Relaxed structures from a DFT study of the etch step *Ru + *Cl → RuCl(g) (the Ru is an adatom, and takes Cl from the terrace) on Ru(0001) with 1.0 Cl per nm² on its terrace

They can include metastable forms and reference structures, such as a clean host or a free molecule. Learned potentials proposed many of the starting structures, and made any amorphous part.

A slab (1 Cl and 65 Ru atoms), relaxed in r2SCAN+rVV10 with the first 32 atoms held:
66
Lattice="10.788 0 0 -5.394 9.3427 0 0 0 20" pbc="T T F"
Ru 0 1.557 6
Ru 2.697 1.557 6
Ru 5.394 1.557 6
Ru 8.091 1.557 6
Ru -1.348 3.893 6
Ru 1.349 3.893 6
Ru 4.046 3.893 6
Ru 6.743 3.893 6
Ru -2.697 6.229 6
Ru 0 6.229 6
Ru 2.697 6.229 6
Ru 5.394 6.229 6
Ru -4.045 8.564 6
Ru -1.348 8.564 6
Ru 1.349 8.564 6
Ru 4.046 8.564 6
Ru 1.349 0.779 8.126
Ru 4.045 0.779 8.126
Ru 6.743 0.779 8.126
Ru 9.44 0.779 8.126
Ru 0 3.114 8.126
Ru 2.697 3.114 8.126
Ru 5.394 3.114 8.126
Ru 8.091 3.114 8.126
Ru -1.348 5.45 8.126
Ru 1.349 5.45 8.126
Ru 4.046 5.45 8.126
Ru 6.743 5.45 8.126
Ru -2.697 7.786 8.126
Ru 0 7.786 8.126
Ru 2.697 7.786 8.126
Ru 5.394 7.786 8.126
Ru -0.006 1.558 10.246
Ru 5.39 1.56 10.248
Ru 8.092 1.56 10.248
Ru 1.347 3.899 10.242
Ru -0.002 6.23 10.239
Ru 5.386 6.232 10.249
Ru 1.343 8.563 10.243
Ru 4.048 8.565 10.246
Ru 2.7 1.545 10.257
Ru -1.355 3.898 10.253
Ru 4.051 3.897 10.253
Ru 6.738 3.891 10.253
Ru -2.694 6.232 10.252
Ru 2.69 6.225 10.256
Ru -4.042 8.56 10.264
Ru -1.359 8.571 10.261
Ru 1.338 0.78 12.315
Ru 4.086 0.769 12.299
Ru 6.749 0.77 12.303
Ru 9.401 0.758 12.298
Ru 0.003 3.128 12.321
Ru 2.699 3.088 12.316
Ru 5.404 3.128 12.306
Ru 8.076 3.117 12.295
Ru -1.339 5.46 12.302
Ru 6.729 5.451 12.305
Ru -2.692 7.764 12.302
Ru -0.02 7.797 12.31
Ru 5.399 7.783 12.31
Ru 1.228 5.416 12.366
Ru 4.179 5.383 12.376
Ru 2.691 7.939 12.365
Ru 2.689 6.243 14.003
Cl 1.335 2.306 14.251

A slab (1 Cl and 65 Ru atoms), relaxed in r2SCAN+rVV10 with the first 32 atoms held:
66
Lattice="10.788 0 0 -5.394 9.3427 0 0 0 20" pbc="T T F"
Ru 0 1.557 6
Ru 2.697 1.557 6
Ru 5.394 1.557 6
Ru 8.091 1.557 6
Ru -1.348 3.893 6
Ru 1.349 3.893 6
Ru 4.046 3.893 6
Ru 6.743 3.893 6
Ru -2.697 6.229 6
Ru 0 6.229 6
Ru 2.697 6.229 6
Ru 5.394 6.229 6
Ru -4.045 8.564 6
Ru -1.348 8.564 6
Ru 1.349 8.564 6
Ru 4.046 8.564 6
Ru 1.349 0.779 8.126
Ru 4.045 0.779 8.126
Ru 6.743 0.779 8.126
Ru 9.44 0.779 8.126
Ru 0 3.114 8.126
Ru 2.697 3.114 8.126
Ru 5.394 3.114 8.126
Ru 8.091 3.114 8.126
Ru -1.348 5.45 8.126
Ru 1.349 5.45 8.126
Ru 4.046 5.45 8.126
Ru 6.743 5.45 8.126
Ru -2.697 7.786 8.126
Ru 0 7.786 8.126
Ru 2.697 7.786 8.126
Ru 5.394 7.786 8.126
Ru 8.09 1.557 10.225
Ru -1.351 3.899 10.249
Ru 1.349 3.892 10.248
Ru 4.043 3.892 10.248
Ru 6.741 3.9 10.25
Ru -2.7 6.231 10.246
Ru -0.005 6.229 10.25
Ru 5.394 6.228 10.25
Ru 1.34 8.562 10.247
Ru 4.05 8.562 10.248
Ru 2.694 1.548 10.264
Ru 0 1.551 10.253
Ru 5.389 1.551 10.253
Ru 2.693 6.236 10.255
Ru -4.038 8.568 10.259
Ru -1.36 8.569 10.258
Ru 1.353 0.781 12.303
Ru 4.035 0.779 12.302
Ru 6.75 0.763 12.325
Ru 9.425 0.765 12.326
Ru 0.032 3.141 12.291
Ru 2.693 3.096 12.309
Ru 5.358 3.142 12.292
Ru 8.088 3.122 12.316
Ru -1.336 5.456 12.302
Ru 6.724 5.457 12.304
Ru -2.699 7.775 12.308
Ru -0.029 7.792 12.306
Ru 5.417 7.792 12.304
Ru 2.694 7.865 12.349
Ru 1.223 5.383 12.37
Ru 4.168 5.382 12.373
Ru 2.695 6.219 14.024
Cl 8.085 1.601 14.249

A slab (1 Cl and 65 Ru atoms), relaxed in r2SCAN+rVV10 with the first 32 atoms held:
66
Lattice="10.788 0 0 -5.394 9.3427 0 0 0 20" pbc="T T F"
Ru 0 1.557 6
Ru 2.697 1.557 6
Ru 5.394 1.557 6
Ru 8.091 1.557 6
Ru -1.348 3.893 6
Ru 1.349 3.893 6
Ru 4.046 3.893 6
Ru 6.743 3.893 6
Ru -2.697 6.229 6
Ru 0 6.229 6
Ru 2.697 6.229 6
Ru 5.394 6.229 6
Ru -4.045 8.564 6
Ru -1.348 8.564 6
Ru 1.349 8.564 6
Ru 4.046 8.564 6
Ru 1.349 0.779 8.126
Ru 4.045 0.779 8.126
Ru 6.743 0.779 8.126
Ru 9.44 0.779 8.126
Ru 0 3.114 8.126
Ru 2.697 3.114 8.126
Ru 5.394 3.114 8.126
Ru 8.091 3.114 8.126
Ru -1.348 5.45 8.126
Ru 1.349 5.45 8.126
Ru 4.046 5.45 8.126
Ru 6.743 5.45 8.126
Ru -2.697 7.786 8.126
Ru 0 7.786 8.126
Ru 2.697 7.786 8.126
Ru 5.394 7.786 8.126
Ru -0.002 1.559 10.244
Ru 2.694 1.559 10.245
Ru 5.394 1.559 10.243
Ru 8.088 1.559 10.244
Ru -1.351 3.894 10.245
Ru 1.343 3.9 10.247
Ru 6.742 3.9 10.246
Ru 4.043 8.572 10.24
Ru 4.041 3.896 10.286
Ru -2.695 6.236 10.258
Ru -0.006 6.235 10.258
Ru 2.692 6.226 10.253
Ru 5.395 6.226 10.254
Ru -4.042 8.565 10.251
Ru -1.351 8.556 10.268
Ru 1.339 8.566 10.252
Ru 1.35 0.792 12.297
Ru 4.043 0.764 12.311
Ru 6.739 0.794 12.299
Ru 9.434 0.817 12.289
Ru 0.01 3.114 12.304
Ru 8.076 3.113 12.305
Ru -1.35 5.442 12.302
Ru 1.296 5.444 12.31
Ru 6.79 5.446 12.309
Ru -2.697 7.791 12.302
Ru -0.006 7.79 12.302
Ru 2.697 7.791 12.308
Ru 5.39 7.792 12.309
Ru 2.562 3.031 12.361
Ru 5.525 3.028 12.363
Ru 4.041 5.548 12.382
Ru 4.048 3.74 14.02
Cl 4.046 7.203 14.293

A slab (1 Cl and 65 Ru atoms), relaxed in r2SCAN+rVV10 with the first 32 atoms held:
66
Lattice="10.788 0 0 -5.394 9.3427 0 0 0 22.5" pbc="T T F"
Ru 0 1.557 6
Ru 2.697 1.557 6
Ru 5.394 1.557 6
Ru 8.091 1.557 6
Ru -1.348 3.893 6
Ru 1.349 3.893 6
Ru 4.046 3.893 6
Ru 6.743 3.893 6
Ru -2.697 6.229 6
Ru 0 6.229 6
Ru 2.697 6.229 6
Ru 5.394 6.229 6
Ru -4.045 8.564 6
Ru -1.348 8.564 6
Ru 1.349 8.564 6
Ru 4.046 8.564 6
Ru 1.349 0.779 8.126
Ru 4.045 0.779 8.126
Ru 6.743 0.779 8.126
Ru 9.44 0.779 8.126
Ru 0 3.114 8.126
Ru 2.697 3.114 8.126
Ru 5.394 3.114 8.126
Ru 8.091 3.114 8.126
Ru -1.348 5.45 8.126
Ru 1.349 5.45 8.126
Ru 4.046 5.45 8.126
Ru 6.743 5.45 8.126
Ru -2.697 7.786 8.126
Ru 0 7.786 8.126
Ru 2.697 7.786 8.126
Ru 5.394 7.786 8.126
Ru -0.007 1.558 10.246
Ru 5.39 1.561 10.248
Ru 8.092 1.56 10.248
Ru 1.346 3.898 10.242
Ru -0.003 6.23 10.239
Ru 5.385 6.233 10.249
Ru 1.342 8.563 10.243
Ru 4.048 8.565 10.246
Ru 2.699 1.544 10.256
Ru -1.356 3.899 10.253
Ru 4.05 3.897 10.253
Ru 6.738 3.891 10.253
Ru -2.695 6.232 10.252
Ru 2.69 6.225 10.254
Ru -4.042 8.56 10.263
Ru -1.359 8.571 10.26
Ru 1.338 0.78 12.314
Ru 4.085 0.769 12.299
Ru 6.75 0.77 12.304
Ru 9.401 0.758 12.298
Ru 0.003 3.128 12.32
Ru 2.698 3.088 12.315
Ru 5.405 3.129 12.307
Ru 8.075 3.117 12.295
Ru -1.339 5.461 12.302
Ru 6.728 5.451 12.305
Ru -2.691 7.764 12.302
Ru -0.021 7.796 12.311
Ru 5.399 7.783 12.31
Ru 1.228 5.416 12.365
Ru 4.178 5.384 12.376
Ru 2.691 7.938 12.365
Ru 2.687 6.242 14.004
Cl 1.336 2.307 14.251

A molecule (1 Cl and 1 Ru atoms, net moment 3 μB), relaxed in r2SCAN+rVV10:
2
pbc="F F F"
Ru 0.054 1.04 -0.361
Cl -0.054 -1.04 0.361

A slab (1 Cl and 65 Ru atoms), relaxed in r2SCAN+rVV10 with the first 32 atoms held:
66
Lattice="10.788 0 0 -5.394 9.3427 0 0 0 22.5" pbc="T T F"
Ru 0 1.557 6
Ru 2.697 1.557 6
Ru 5.394 1.557 6
Ru 8.091 1.557 6
Ru -1.348 3.893 6
Ru 1.349 3.893 6
Ru 4.046 3.893 6
Ru 6.743 3.893 6
Ru -2.697 6.229 6
Ru 0 6.229 6
Ru 2.697 6.229 6
Ru 5.394 6.229 6
Ru -4.045 8.564 6
Ru -1.348 8.564 6
Ru 1.349 8.564 6
Ru 4.046 8.564 6
Ru 1.349 0.779 8.126
Ru 4.045 0.779 8.126
Ru 6.743 0.779 8.126
Ru 9.44 0.779 8.126
Ru 0 3.114 8.126
Ru 2.697 3.114 8.126
Ru 5.394 3.114 8.126
Ru 8.091 3.114 8.126
Ru -1.348 5.45 8.126
Ru 1.349 5.45 8.126
Ru 4.046 5.45 8.126
Ru 6.743 5.45 8.126
Ru -2.697 7.786 8.126
Ru 0 7.786 8.126
Ru 2.697 7.786 8.126
Ru 5.394 7.786 8.126
Ru 2.696 1.558 10.249
Ru 5.392 1.559 10.248
Ru 1.346 3.894 10.248
Ru 4.042 3.895 10.246
Ru 6.74 3.894 10.248
Ru 2.694 6.23 10.248
Ru 5.392 6.229 10.249
Ru -4.049 8.566 10.249
Ru 0 1.56 10.251
Ru 8.086 1.56 10.251
Ru -1.351 3.894 10.25
Ru -2.692 6.234 10.264
Ru -0.009 6.233 10.264
Ru -1.351 8.558 10.264
Ru 1.346 8.566 10.25
Ru 4.043 8.563 10.251
Ru 1.347 0.785 12.306
Ru 4.043 0.761 12.31
Ru 6.74 0.785 12.307
Ru 9.435 0.781 12.297
Ru 0.002 3.113 12.306
Ru 8.084 3.113 12.307
Ru -1.351 5.445 12.305
Ru 1.329 5.461 12.312
Ru 6.757 5.461 12.31
Ru -2.707 7.791 12.306
Ru 0.003 7.791 12.305
Ru 2.699 7.785 12.306
Ru 5.388 7.783 12.306
Ru 2.585 3.055 12.358
Ru 5.499 3.054 12.362
Ru 4.041 5.576 12.358
Ru 4.044 3.893 14.036
Cl 4.044 3.891 16.248

A slab (1 Cl and 65 Ru atoms), relaxed in r2SCAN+rVV10 with the first 32 atoms held:
66
Lattice="10.788 0 0 -5.394 9.3427 0 0 0 22.5" pbc="T T F"
Ru 0 1.557 6
Ru 2.697 1.557 6
Ru 5.394 1.557 6
Ru 8.091 1.557 6
Ru -1.348 3.893 6
Ru 1.349 3.893 6
Ru 4.046 3.893 6
Ru 6.743 3.893 6
Ru -2.697 6.229 6
Ru 0 6.229 6
Ru 2.697 6.229 6
Ru 5.394 6.229 6
Ru -4.045 8.564 6
Ru -1.348 8.564 6
Ru 1.349 8.564 6
Ru 4.046 8.564 6
Ru 1.349 0.779 8.126
Ru 4.045 0.779 8.126
Ru 6.743 0.779 8.126
Ru 9.44 0.779 8.126
Ru 0 3.114 8.126
Ru 2.697 3.114 8.126
Ru 5.394 3.114 8.126
Ru 8.091 3.114 8.126
Ru -1.348 5.45 8.126
Ru 1.349 5.45 8.126
Ru 4.046 5.45 8.126
Ru 6.743 5.45 8.126
Ru -2.697 7.786 8.126
Ru 0 7.786 8.126
Ru 2.697 7.786 8.126
Ru 5.394 7.786 8.126
Ru 2.699 1.547 10.241
Ru -1.352 3.896 10.249
Ru 4.046 3.892 10.248
Ru 5.403 6.232 10.24
Ru -4.05 8.567 10.24
Ru 1.344 8.566 10.249
Ru -0.002 1.56 10.253
Ru 5.388 1.564 10.254
Ru 8.084 1.561 10.252
Ru 1.344 3.901 10.253
Ru 6.733 3.894 10.254
Ru -2.688 6.232 10.263
Ru -0.011 6.235 10.263
Ru 2.688 6.229 10.253
Ru -1.348 8.555 10.263
Ru 4.042 8.565 10.253
Ru 1.354 0.788 12.3
Ru 4.049 0.759 12.309
Ru 6.732 0.8 12.309
Ru 9.433 0.782 12.298
Ru 2.567 3.013 12.33
Ru -0.008 3.089 12.304
Ru 8.067 3.112 12.309
Ru -1.368 5.447 12.302
Ru 6.76 5.457 12.309
Ru 4.068 5.614 12.33
Ru -2.711 7.794 12.304
Ru -0.007 7.804 12.302
Ru 2.714 7.805 12.304
Ru 5.388 7.776 12.3
Ru 5.507 3.048 12.399
Ru 1.333 5.458 12.372
Ru 3.837 4.014 13.994
Cl 1.786 5.195 14.797

A slab (1 Cl and 65 Ru atoms), relaxed in r2SCAN+rVV10 with the first 32 atoms held:
66
Lattice="10.788 0 0 -5.394 9.3427 0 0 0 22.5" pbc="T T F"
Ru 0 1.557 6
Ru 2.697 1.557 6
Ru 5.394 1.557 6
Ru 8.091 1.557 6
Ru -1.348 3.893 6
Ru 1.349 3.893 6
Ru 4.046 3.893 6
Ru 6.743 3.893 6
Ru -2.697 6.229 6
Ru 0 6.229 6
Ru 2.697 6.229 6
Ru 5.394 6.229 6
Ru -4.045 8.564 6
Ru -1.348 8.564 6
Ru 1.349 8.564 6
Ru 4.046 8.564 6
Ru 1.349 0.779 8.126
Ru 4.045 0.779 8.126
Ru 6.743 0.779 8.126
Ru 9.44 0.779 8.126
Ru 0 3.114 8.126
Ru 2.697 3.114 8.126
Ru 5.394 3.114 8.126
Ru 8.091 3.114 8.126
Ru -1.348 5.45 8.126
Ru 1.349 5.45 8.126
Ru 4.046 5.45 8.126
Ru 6.743 5.45 8.126
Ru -2.697 7.786 8.126
Ru 0 7.786 8.126
Ru 2.697 7.786 8.126
Ru 5.394 7.786 8.126
Ru -0.004 1.563 10.246
Ru 2.699 1.559 10.247
Ru 5.389 1.561 10.247
Ru 8.09 1.564 10.246
Ru -1.351 3.892 10.245
Ru 1.339 3.903 10.236
Ru 6.748 3.903 10.236
Ru 4.044 8.566 10.243
Ru 4.042 3.896 10.274
Ru -2.693 6.236 10.26
Ru -0.008 6.236 10.26
Ru 2.703 6.226 10.267
Ru 5.383 6.225 10.267
Ru -4.051 8.562 10.256
Ru -1.35 8.565 10.257
Ru 1.349 8.562 10.256
Ru 1.339 0.783 12.302
Ru 4.042 0.792 12.336
Ru 6.747 0.784 12.303
Ru 9.436 0.779 12.296
Ru 0.008 3.116 12.305
Ru 8.078 3.116 12.307
Ru -1.351 5.439 12.302
Ru 1.301 5.466 12.3
Ru 6.785 5.468 12.299
Ru -2.706 7.798 12.302
Ru 0.004 7.797 12.302
Ru 2.684 7.801 12.295
Ru 5.402 7.799 12.295
Ru 2.545 3.031 12.359
Ru 5.543 3.03 12.361
Ru 4.041 5.559 12.412
Ru 4.043 3.534 14.054
Cl 4.037 5.726 14.861
